Relaxed surfaces of TaTiNO3 (P212121)

Miller indices refer to the conventional cell with roughly a = 9.6 Å, b = 5.0 Å, c = 5.1 Å. A slab's termination, or an adsorbate's site, needn't be the most stable one. Unless it was free, the lattice is the bulk crystal's, which may come from another functional.

A (100) slab (8 N, 24 O, 8 Ta and 8 Ti atoms), relaxed in r2SCAN:
48
Lattice="4.9566 0 0 0 5.0966 0 0 0 33.6702" pbc="T T F"
O 3.582 0.289 7.468
O 3.862 2.812 7.578
Ti 2.857 1.706 8.589
Ta 4.576 4.303 8.625
O 1.21 0.369 9.182
N 1.281 2.919 9.27
N 3.743 0.485 9.943
O 3.681 3.045 9.987
Ta 0.279 1.728 10.591
Ti 2.192 4.223 10.641
O 1.586 0.8 11.657
O 0.811 3.396 11.698
O 4.078 1.711 12.334
O 3.268 4.211 12.308
Ta 2.728 0.788 13.387
Ti 4.71 3.349 13.378
N 1.26 2.077 14.149
O 1.208 4.617 14.117
O 3.751 2.079 14.718
N 3.705 4.636 14.688
Ta 2.238 3.34 15.439
Ti 0.236 0.801 15.47
O 1.693 1.678 16.548
O 0.894 4.263 16.516
O 4.171 0.87 17.122
O 3.372 3.382 17.154
Ti 2.715 1.747 18.2
Ta 4.717 4.305 18.231
O 1.273 0.469 18.952
N 1.227 3.009 18.982
N 3.739 0.471 19.521
O 3.687 3.028 19.553
Ta 0.25 1.76 20.284
Ti 2.232 4.296 20.293
O 1.6 0.837 21.336
O 0.79 3.434 21.363
O 4.064 1.749 22.014
O 3.289 4.249 21.972
Ti 4.67 3.422 23.029
Ta 2.757 0.82 23.08
N 1.265 2.064 23.728
O 1.202 4.6 23.683
N 3.76 4.726 24.401
O 3.689 2.179 24.489
Ta 2.097 3.342 25.045
Ti 0.379 0.842 25.081
O 1.384 4.833 26.092
O 1.104 2.26 26.202

A (211) slab (16 N, 48 O, 16 Ta and 16 Ti atoms), relaxed in r2SCAN with the first 41 atoms held:
96
Lattice="7.1094 0 0 -0.198 12.002 0 0 0 25.9886" pbc="T T F"
O 2.335 9.638 10.821
O 3.111 2.773 11.003
O 1.907 5.819 10.954
Ta 4.289 10.337 11.099
O 6.7 3.268 11.323
Ti 2.556 7.603 11.31
Ti 0.419 10.168 11.386
O 5.889 11.401 11.47
Ta 5.789 7.438 11.591
Ti 1.507 3.966 11.66
O 1.171 11.894 11.821
Ta 6.9 1.242 11.857
Ta 4.746 3.743 11.907
N 0.624 8.142 11.922
Ti 3.023 1.023 12.098
O 5.502 5.618 12.249
N 4.193 8.569 12.217
N 4.955 1.768 12.429
N 1.386 2.178 12.749
O 3.146 4.415 12.812
O 3.533 11.224 12.786
O 0.755 4.897 13.177
O 2.468 7.081 13.307
O 0.019 10.048 13.365
O 5.988 7.534 13.684
O 5.56 3.715 13.818
O 6.765 0.669 13.867
Ta 0.833 8.233 13.963
O 3.245 1.164 14.186
Ti 6.21 5.499 14.173
Ti 4.073 8.064 14.249
O 2.433 9.297 14.334
Ti 5.16 1.862 14.523
Ta 2.334 5.334 14.454
O 4.824 9.79 14.685
Ta 3.246 11.14 14.72
Ta 1.29 1.639 14.77
N 4.278 6.038 14.785
Ti 6.479 10.921 14.962
O 2.047 3.514 15.113
N 0.738 6.465 15.081
O 0.524 9.108 7.54
O 0.052 2.174 7.583
O 2.077 11.402 7.597
O 6.001 11.472 7.595
O 5.306 7.824 7.992
O 6.777 5.096 8.082
Ta 0.615 0.489 8.24
O 2.988 5.12 8.211
O 4.639 2.033 8.357
Ti 6.075 9.695 8.412
Ti 3.834 0.257 8.585
O 2.345 1.514 8.7
Ta 1.968 9.645 8.729
Ti 5.192 6.287 8.823
N 4.004 10.271 8.946
Ti 6.57 3.192 9.112
Ta 3.288 3.317 9.051
Ta 1.235 5.761 9.069
O 1.989 7.677 9.196
N 0.484 10.693 9.459
N 1.278 3.834 9.613
N 4.9 4.147 9.821
O 6.978 1.3 9.857
O 6.694 6.603 9.957
O 4.24 6.915 10.315
O 3.727 0.197 10.439
O 5.871 9.183 10.397
N 1.348 11.663 15.225
N 5.067 0.054 15.577
O 6.795 2.324 15.624
O 0.053 9.103 15.65
O 4.421 2.701 15.958
O 6.085 4.986 16.116
O 3.59 7.933 16.186
O 2.477 5.46 16.515
O 3.197 10.51 16.643
O 1.954 1.69 16.757
Ti 0.559 5.943 17.016
Ta 4.42 6.062 16.976
O 6.788 11.16 17.028
Ti 2.426 3.482 17.101
Ta 5.876 3.155 17.291
O 6.074 7.124 17.345
Ti 1.72 11.514 17.397
Ta 6.907 9.061 17.579
Ta 4.773 11.592 17.579
N 0.677 4.042 17.726
O 1.242 7.551 17.754
Ti 3.103 8.651 17.827
N 4.304 4.255 17.887
O 5.765 1.423 18.059
N 5.074 9.701 18.197
N 1.435 9.895 18.342
O 3.362 0.153 18.438
O 3.741 7.099 18.504

A (110) slab (12 N, 36 O, 12 Ta and 12 Ti atoms), relaxed in r2SCAN:
72
Lattice="5.0966 0 0 0 10.8679 0 0 0 27.8041" pbc="T T F"
O 0.769 7.498 7.385
O 0.514 2.339 7.477
O 3.516 4.593 7.721
Ti 4.686 6.166 7.859
Ti 0.688 0.648 8.25
O 4.576 10.001 8.239
N 1.97 10.003 8.259
Ta 4.525 3.36 8.742
N 0.7 4.934 8.663
Ta 0.774 8.589 9.027
O 4.177 1.354 9.146
O 4.145 7.256 9.168
Ta 3.261 10.571 9.682
O 1.646 1.076 9.772
O 1.729 7.034 9.926
Ta 1.803 5.024 10.303
N 3.065 3.472 10.39
O 0.497 3.326 10.53
N 4.577 9.215 10.635
O 2.025 9.306 10.723
Ti 3.296 7.693 11.025
O 3.453 5.766 11.187
O 3.324 0.764 11.546
Ti 1.745 2.029 11.47
O 0.832 5.306 11.912
Ti 4.289 4.083 11.972
O 0.821 0.395 12.185
Ti 0.753 9.308 12.31
N 2.042 7.696 12.672
O 4.592 7.679 12.656
O 3.001 2.796 12.889
N 0.45 2.71 12.955
Ta 4.273 1.112 13.193
O 4.242 9.953 13.419
O 4.21 5.105 13.651
Ta 0.748 6.348 13.679
Ta 3.296 8.389 14.125
O 1.662 9.631 14.153
O 1.694 4.784 14.385
Ta 1.724 2.756 14.611
N 2.998 1.158 14.85
O 0.453 1.073 14.915
N 4.59 7.041 15.132
O 2.044 7.058 15.149
Ti 3.301 5.428 15.494
O 3.37 3.473 15.619
Ti 1.74 10.654 15.832
O 3.381 9.43 15.892
Ti 4.293 1.839 16.334
O 0.775 3.104 16.258
O 0.905 8.971 16.617
Ti 0.748 7.043 16.779
O 4.573 5.431 17.081
N 2.028 5.522 17.169
O 3.045 0.542 17.274
N 0.516 0.397 17.414
Ta 4.351 9.712 17.501
O 4.278 7.703 17.878
O 4.194 2.792 18.033
Ta 0.713 4.165 18.122
O 1.596 7.481 18.636
O 1.629 2.515 18.658
Ta 3.323 6.148 18.777
Ta 1.977 0.508 19.062
N 3.248 9.802 19.141
N 4.518 4.733 19.545
Ti 3.237 3.221 19.554
O 2.028 4.735 19.565
Ti 2.137 8.571 19.945
O 0.968 10.144 20.083
O 3.062 1.53 20.327
O 3.317 7.239 20.419

A (111) slab (16 N, 48 O, 16 Ta and 16 Ti atoms), relaxed in r2SCAN with the first 36 atoms held:
96
Lattice="7.1094 0 0 3.4557 10.3039 0 0 0 27.797" pbc="T T F"
O 9.578 9.66 11.801
Ta 6.9 3.648 12.031
O 5.988 10.2 12.038
Ta 4.487 0.645 12.111
O 3.146 6.961 12.066
O 6.087 1.77 12.171
Ti 3.023 3.505 12.324
O 7.864 7.526 12.283
Ti 0.617 0.562 12.433
O 1.369 2.341 12.372
N 4.955 4.312 12.435
N 8.496 4.795 12.628
Ti 6.21 8.381 13.073
O 5.56 6.568 13.227
Ta 9.443 8.301 13.389
O 3.731 1.966 13.485
N 4.278 9.069 13.511
N 7.847 9.561 13.676
O 6.765 3.656 14.121
O 3.245 4.22 14.29
O 7.327 0.997 14.368
Ti 5.16 4.984 14.42
O 9.156 6.735 14.527
Ta 8.4 4.839 14.719
O 6.122 8.435 15.137
Ta 3.444 2.422 15.366
O 6.8 5.736 15.402
O 9.642 8.974 15.373
Ta 4.487 9.724 15.446
O 2.631 0.545 15.507
O 4.409 6.3 15.618
O 5.022 1.116 15.707
Ti 6.677 2.279 15.659
N 1.499 3.087 15.77
Ti 7.727 9.641 15.768
N 5.04 3.569 15.963
O 6.578 6.179 7.39
O 3.279 6.272 7.436
O 7.193 3.322 7.609
O 9.056 8.897 7.688
Ti 4.938 7.154 8.058
Ta 8.188 7.356 8.194
O 2.411 0.72 8.49
O 6.04 1.097 8.554
O 2.495 3.034 8.579
O 6.562 8.284 8.623
Ti 6.637 4.644 8.673
Ta 0.745 1.874 8.831
O 4.82 3.552 8.756
Ta 3.207 4.847 8.799
O 4.228 8.704 8.897
Ti 4.03 1.787 9.14
N 8.419 5.485 9.088
N 4.86 5.985 9.396
Ti 9.62 9.662 9.549
O 8.908 7.798 9.901
Ta 5.763 9.569 10.019
O 7.303 3.165 10.116
N 7.741 10.299 10.118
N 0.683 0.453 10.309
O 3.113 4.883 10.776
O 3.686 2.25 10.922
O 6.72 5.409 10.975
O 5.542 7.967 11.145
Ti 8.545 6.163 11.182
Ta 4.77 6.078 11.474
Ti 2.702 7.15 16.386
O 2.099 5.365 16.51
Ta 6.007 7.093 16.733
O 0.241 0.704 16.822
N 7.907 7.909 16.863
N 4.421 8.363 16.97
O 3.373 2.479 17.455
O 6.884 2.977 17.619
O 7.136 10.091 17.673
O 5.735 5.485 17.822
Ti 1.703 3.557 17.899
Ta 4.98 3.533 18.236
O 2.713 7.149 18.326
Ta 7.077 1.116 18.693
O 6.131 7.704 18.709
O 3.321 4.433 18.942
Ti 3.246 0.951 19.012
O 8.059 4.947 18.997
Ta 7.982 8.585 19.028
O 9.696 9.545 18.954
N 5.206 1.791 19.12
Ti 4.248 8.369 19.05
N 1.598 2.16 19.176
O 4.852 10.103 19.36
Ti 6.524 5.835 19.575
Ta 2.607 6.07 19.845
O 5.698 4.33 19.992
O 7.324 9.913 20.171
N 8.067 7.076 20.331
N 4.147 7.023 20.396

A (011) slab (12 N, 36 O, 12 Ta and 12 Ti atoms), relaxed in r2SCAN:
72
Lattice="7.1094 0 0 0 9.6718 0 0 0 25.2198" pbc="T T F"
O 5.494 8.482 6.451
O 0.156 6.609 7.537
O 2.981 6.961 7.679
O 2.987 9.473 7.707
Ti 1.334 8.078 7.792
Ta 4.51 8.256 7.869
O 0.644 0.181 7.993
Ti 6.158 1.308 8.734
N 4.319 1.998 8.66
Ta 2.292 1.29 8.846
N 0.725 2.476 8.762
O 3.699 4.511 8.752
Ta 6.883 6.166 9.329
O 5.441 9.326 9.261
Ti 3.108 5.998 9.431
N 5.007 6.902 9.376
N 1.212 7.642 9.535
O 6.119 4.392 9.833
O 1.372 5.055 9.884
Ta 4.465 3.341 10.191
O 2.112 0.263 10.43
O 6.086 2.047 10.487
O 2.572 2.667 10.482
Ti 0.651 3.333 10.479
O 3.223 7.482 11.141
Ti 5.136 8.193 11.09
O 3.77 5.066 11.158
O 6.75 6.904 11.265
Ta 1.307 8.249 11.486
O 6.786 9.312 11.645
O 4.422 0.219 11.676
Ti 2.798 1.308 12.077
N 0.816 2.101 12.216
N 4.423 2.614 12.26
O 0.207 4.553 12.325
Ta 5.995 1.316 12.485
Ta 3.437 6.152 12.735
O 2.114 9.388 12.895
N 1.506 6.937 13.004
N 5.009 7.45 12.959
Ti 6.633 6.144 13.143
O 5.01 5.055 13.544
O 2.645 4.476 13.575
Ta 1.015 3.413 13.734
O 2.681 2.068 13.955
O 5.661 0.23 14.061
O 6.208 2.647 14.078
Ti 4.295 3.357 14.13
O 3.345 6.883 14.733
O 6.859 7.503 14.738
Ti 1.671 8.169 14.74
O 0.21 5.099 14.789
Ta 4.966 8.177 15.028
O 0.949 0.219 15.336
O 3.312 9.228 15.387
N 1.109 2.807 15.685
Ti 6.323 1.162 15.789
N 4.425 2.066 15.844
Ta 2.548 1.33 15.891
O 3.991 4.49 15.959
Ta 0.03 6.126 16.374
Ti 3.274 6.144 16.486
N 1.597 7.312 16.458
O 5.732 9.347 16.467
N 5.113 6.834 16.559
O 1.678 5.017 17.227
Ti 0.988 3.242 17.428
Ta 4.921 3.421 17.35
O 6.45 2.126 17.541
O 6.444 4.637 17.513
O 2.166 1.773 17.683
O 3.937 3.646 18.769

A (201) slab (12 N, 36 O, 12 Ta and 12 Ti atoms), relaxed in r2SCAN:
72
Lattice="4.9566 0 0 0 14.0516 0 0 0 25.2868" pbc="T T F"
O 1.756 1.73 7.079
O 2.077 12.333 7.229
O 3.917 4.513 7.645
Ta 2.314 0.054 7.931
Ta 2.802 3.076 8.149
O 1.038 6.513 8.139
N 3.823 1.381 8.344
O 1.185 9.587 8.312
Ti 2.339 8.043 8.656
N 3.61 9.469 8.698
Ti 2.465 11.105 8.7
Ti 0.025 5.413 9.003
O 3.477 12.925 9.081
O 0.986 0.064 9.232
N 1.265 3.641 9.264
O 3.47 6.678 9.482
Ti 0.073 1.87 9.755
O 3.726 3.311 9.975
Ta 0.098 9.656 10.056
N 1.126 11.44 10.059
O 1.499 8.192 10.298
O 3.618 11.077 10.643
Ta 4.673 12.88 10.609
O 4.145 0.768 10.944
O 1.091 5.582 10.944
O 1.678 1.796 10.987
Ta 2.142 3.789 11.219
O 4.003 8.444 11.36
Ta 2.666 6.968 11.526
N 3.455 5.204 11.796
O 1.251 13.221 11.921
O 0.761 10.08 12.096
Ti 2.226 11.399 12.064
Ti 2.569 0.776 12.363
N 3.693 12.927 12.389
O 0.751 3.679 12.61
O 3.23 2.604 12.677
Ti 0.091 5.507 12.924
N 1.215 7.407 12.898
Ti 4.705 8.935 13.223
O 3.24 10.255 13.191
O 3.729 7.113 13.365
N 0.977 1.079 13.491
Ta 0.188 13.366 13.761
O 1.524 11.89 13.927
Ta 4.621 2.494 14.068
O 3.57 0.701 14.343
O 4.156 4.487 14.3
O 1.667 5.515 14.343
O 1.14 9.258 14.644
Ta 2.195 7.455 14.678
O 3.977 12.143 14.989
N 3.604 8.894 15.228
Ta 2.576 10.679 15.231
O 1.248 2.972 15.312
Ti 2.551 4.413 15.532
O 0.991 13.657 15.805
N 3.744 2.642 16.022
O 3.465 6.219 16.055
O 0.998 7.409 16.206
Ti 2.503 0.87 16.284
Ti 4.943 9.23 16.587
N 1.132 10.865 16.588
Ti 4.817 12.292 16.631
N 1.344 4.902 16.943
O 3.663 10.748 16.975
Ta 0.324 3.207 17.137
O 3.517 13.822 17.148
Ta 4.792 6.229 17.355
O 1.439 1.77 17.642
O 4.556 8.001 18.058
O 4.235 4.553 18.208

A (210) slab (12 N, 36 O, 12 Ta and 12 Ti atoms), relaxed in r2SCAN:
72
Lattice="5.0966 0 0 0 13.8498 0 0 0 24.0092" pbc="T T F"
O 0.073 8.236 7.285
N 2.004 0.631 7.537
O 4.642 0.608 7.498
N 2.646 7.526 7.573
O 4.372 11.623 7.644
O 3.359 4.654 7.698
O 1.8 11.167 7.804
O 0.826 4.018 7.855
Ta 1.604 9.162 7.858
Ti 0.83 2.119 7.993
Ti 1.984 5.84 8.07
Ta 0.695 12.899 8.075
Ta 3.31 0.764 9.036
O 4.33 2.457 9.041
Ti 4.196 7.836 8.95
O 3.304 9.496 8.986
Ti 3.411 11.435 9.239
Ta 4.39 4.495 9.278
N 0.605 6.057 9.474
O 0.748 8.985 9.487
O 1.776 2.031 9.563
O 3.177 6.172 9.618
O 2.107 12.976 9.592
N 4.649 13.089 9.645
O 0.553 3.939 10.931
N 3.086 4.016 10.919
O 4.595 10.919 10.886
O 4.277 8.098 11.031
N 2.031 10.895 10.96
O 3.375 1.133 11.171
Ta 1.806 5.617 11.179
Ti 0.828 12.532 11.276
Ti 1.816 2.389 11.519
Ta 0.749 9.33 11.504
O 0.879 0.614 11.622
O 1.772 7.64 11.552
O 3.427 5.969 12.388
Ti 4.364 4.195 12.49
Ta 3.297 11.104 12.506
O 4.32 12.793 12.457
Ti 3.376 7.901 12.733
Ta 4.354 0.966 12.83
O 0.827 5.451 12.838
N 4.58 9.538 13.049
O 1.728 12.335 12.979
N 0.538 2.568 13.09
O 3.102 2.645 13.078
O 2.047 9.515 13.124
O 0.629 0.412 14.391
O 4.324 4.553 14.446
N 2.101 7.344 14.364
O 4.656 7.457 14.417
N 3.153 0.526 14.536
O 3.297 11.448 14.523
Ta 1.842 2.089 14.731
Ti 0.862 8.999 14.77
O 1.782 4.126 14.968
Ta 0.762 5.82 14.973
O 0.756 10.938 15.023
Ti 1.648 12.597 15.059
Ti 4.532 0.744 15.939
Ta 3.243 7.534 15.934
Ti 3.378 4.464 16.016
O 3.375 2.566 16.155
O 4.349 9.267 16.205
Ta 4.153 11.271 16.152
O 0.811 1.93 16.312
O 1.824 8.81 16.365
N 0.098 12.907 16.436
O 2.094 5.975 16.512
N 4.552 5.952 16.473
O 2.621 12.198 16.725
